Relaxed structures from a DFT study of TiN (Fm-3m); under a constant hydrostatic pressure of 8 GPa, in tension along [100]

They can include metastable forms, forms that only their symmetry keeps from distorting, and reference structures, such as a clean host or a free molecule. Many lattices were held, and may come from another functional.

The crystal (TiN), relaxed in r2SCAN with its tensile strain held at 1% and its other strains free, under a hydrostatic pressure of 8 GPa:
{"group": "I4/mmm", "cell": {"a": 2.962, "c": 4.237}, "sites": [["N", "2b", 0, 0, 0.5], ["Ti", "2a", 0, 0, 0]]}

The crystal (TiN), relaxed in r2SCAN with its tensile strain held at 2.5% and its other strains free, under a hydrostatic pressure of 8 GPa:
{"group": "I4/mmm", "cell": {"a": 2.955, "c": 4.3}, "sites": [["N", "2b", 0, 0, 0.5], ["Ti", "2a", 0, 0, 0]]}

The crystal (TiN), relaxed in r2SCAN with its tensile strain held at 5% and its other strains free, under a hydrostatic pressure of 8 GPa:
{"group": "I4/mmm", "cell": {"a": 2.943, "c": 4.405}, "sites": [["N", "2b", 0, 0, 0.5], ["Ti", "2a", 0, 0, 0]]}

The crystal (TiN), relaxed in r2SCAN with its tensile strain held at 7.5% and its other strains free, under a hydrostatic pressure of 8 GPa:
{"group": "I4/mmm", "cell": {"a": 2.933, "c": 4.51}, "sites": [["N", "2b", 0, 0, 0.5], ["Ti", "2a", 0, 0, 0]]}

The crystal (TiN), relaxed in r2SCAN with its tensile strain held at 10% and its other strains free, under a hydrostatic pressure of 8 GPa:
{"group": "I4/mmm", "cell": {"a": 2.924, "c": 4.615}, "sites": [["N", "2b", 0, 0, 0.5], ["Ti", "2a", 0, 0, 0]]}

The crystal (TiN), relaxed in r2SCAN with its tensile strain held at 12.5% and its other strains free, under a hydrostatic pressure of 8 GPa:
{"group": "I4/mmm", "cell": {"a": 2.914, "c": 4.72}, "sites": [["N", "2b", 0, 0, 0.5], ["Ti", "2a", 0, 0, 0]]}

The crystal (TiN), relaxed in r2SCAN with its tensile strain held at 17.5% and its other strains free, under a hydrostatic pressure of 8 GPa:
{"group": "I4/mmm", "cell": {"a": 2.896, "c": 4.93}, "sites": [["N", "2b", 0, 0, 0.5], ["Ti", "2a", 0, 0, 0]]}

The crystal (TiN), relaxed in r2SCAN with its tensile strain held at 20% and its other strains free, under a hydrostatic pressure of 8 GPa:
{"group": "I4/mmm", "cell": {"a": 2.887, "c": 5.035}, "sites": [["N", "2b", 0, 0, 0.5], ["Ti", "2a", 0, 0, 0]]}

The crystal (TiN), relaxed in r2SCAN with its tensile strain held at 15% and its other strains free, under a hydrostatic pressure of 8 GPa:
{"group": "I4/mmm", "cell": {"a": 2.905, "c": 4.825}, "sites": [["N", "2b", 0, 0, 0.5], ["Ti", "2a", 0, 0, 0]]}

The crystal (TiN), relaxed in PBEsol with its tensile strain held at 1% and its other strains free, under a hydrostatic pressure of 8 GPa:
{"group": "I4/mmm", "cell": {"a": 2.943, "c": 4.21}, "sites": [["N", "2b", 0, 0, 0.5], ["Ti", "2a", 0, 0, 0]]}

The crystal (TiN), relaxed in PBEsol with its tensile strain held at 2.5% and its other strains free, under a hydrostatic pressure of 8 GPa:
{"group": "I4/mmm", "cell": {"a": 2.936, "c": 4.273}, "sites": [["N", "2b", 0, 0, 0.5], ["Ti", "2a", 0, 0, 0]]}

The crystal (TiN), relaxed in PBEsol with its tensile strain held at 5% and its other strains free, under a hydrostatic pressure of 8 GPa:
{"group": "I4/mmm", "cell": {"a": 2.926, "c": 4.377}, "sites": [["N", "2b", 0, 0, 0.5], ["Ti", "2a", 0, 0, 0]]}

The crystal (TiN), relaxed in PBEsol with its tensile strain held at 7.5% and its other strains free, under a hydrostatic pressure of 8 GPa:
{"group": "I4/mmm", "cell": {"a": 2.917, "c": 4.481}, "sites": [["N", "2b", 0, 0, 0.5], ["Ti", "2a", 0, 0, 0]]}

The crystal (TiN), relaxed in PBEsol with its tensile strain held at 10% and its other strains free, under a hydrostatic pressure of 8 GPa:
{"group": "I4/mmm", "cell": {"a": 2.907, "c": 4.585}, "sites": [["N", "2b", 0, 0, 0.5], ["Ti", "2a", 0, 0, 0]]}

The crystal (TiN), relaxed in PBEsol with its tensile strain held at 12.5% and its other strains free, under a hydrostatic pressure of 8 GPa:
{"group": "I4/mmm", "cell": {"a": 2.898, "c": 4.69}, "sites": [["N", "2b", 0, 0, 0.5], ["Ti", "2a", 0, 0, 0]]}

The crystal (TiN), relaxed in PBEsol with its tensile strain held at 17.5% and its other strains free, under a hydrostatic pressure of 8 GPa:
{"group": "I4/mmm", "cell": {"a": 2.88, "c": 4.898}, "sites": [["N", "2b", 0, 0, 0.5], ["Ti", "2a", 0, 0, 0]]}

The crystal (TiN), relaxed in PBEsol with its tensile strain held at 20% and its other strains free, under a hydrostatic pressure of 8 GPa:
{"group": "I4/mmm", "cell": {"a": 2.872, "c": 5.002}, "sites": [["N", "2b", 0, 0, 0.5], ["Ti", "2a", 0, 0, 0]]}

The crystal (TiN), relaxed in PBEsol with its tensile strain held at 15% and its other strains free, under a hydrostatic pressure of 8 GPa:
{"group": "I4/mmm", "cell": {"a": 2.889, "c": 4.794}, "sites": [["N", "2b", 0, 0, 0.5], ["Ti", "2a", 0, 0, 0]]}

The crystal (TiN), relaxed in RPBE with its tensile strain held at 1% and its other strains free, under a hydrostatic pressure of 8 GPa:
{"group": "I4/mmm", "cell": {"a": 2.987, "c": 4.274}, "sites": [["N", "2b", 0, 0, 0.5], ["Ti", "2a", 0, 0, 0]]}

The crystal (TiN), relaxed in RPBE with its tensile strain held at 2.5% and its other strains free, under a hydrostatic pressure of 8 GPa:
{"group": "I4/mmm", "cell": {"a": 2.98, "c": 4.338}, "sites": [["N", "2b", 0, 0, 0.5], ["Ti", "2a", 0, 0, 0]]}

The crystal (TiN), relaxed in RPBE with its tensile strain held at 5% and its other strains free, under a hydrostatic pressure of 8 GPa:
{"group": "I4/mmm", "cell": {"a": 2.968, "c": 4.443}, "sites": [["N", "2b", 0, 0, 0.5], ["Ti", "2a", 0, 0, 0]]}

The crystal (TiN), relaxed in RPBE with its tensile strain held at 7.5% and its other strains free, under a hydrostatic pressure of 8 GPa:
{"group": "I4/mmm", "cell": {"a": 2.958, "c": 4.549}, "sites": [["N", "2b", 0, 0, 0.5], ["Ti", "2a", 0, 0, 0]]}

The crystal (TiN), relaxed in RPBE with its tensile strain held at 10% and its other strains free, under a hydrostatic pressure of 8 GPa:
{"group": "I4/mmm", "cell": {"a": 2.948, "c": 4.655}, "sites": [["N", "2b", 0, 0, 0.5], ["Ti", "2a", 0, 0, 0]]}

The crystal (TiN), relaxed in RPBE with its tensile strain held at 12.5% and its other strains free, under a hydrostatic pressure of 8 GPa:
{"group": "I4/mmm", "cell": {"a": 2.938, "c": 4.761}, "sites": [["N", "2b", 0, 0, 0.5], ["Ti", "2a", 0, 0, 0]]}

The crystal (TiN), relaxed in RPBE with its tensile strain held at 17.5% and its other strains free, under a hydrostatic pressure of 8 GPa:
{"group": "I4/mmm", "cell": {"a": 2.919, "c": 4.972}, "sites": [["N", "2b", 0, 0, 0.5], ["Ti", "2a", 0, 0, 0]]}

The crystal (TiN), relaxed in RPBE with its tensile strain held at 20% and its other strains free, under a hydrostatic pressure of 8 GPa:
{"group": "I4/mmm", "cell": {"a": 2.91, "c": 5.078}, "sites": [["N", "2b", 0, 0, 0.5], ["Ti", "2a", 0, 0, 0]]}

The crystal (TiN), relaxed in RPBE with its tensile strain held at 15% and its other strains free, under a hydrostatic pressure of 8 GPa:
{"group": "I4/mmm", "cell": {"a": 2.928, "c": 4.867}, "sites": [["N", "2b", 0, 0, 0.5], ["Ti", "2a", 0, 0, 0]]}
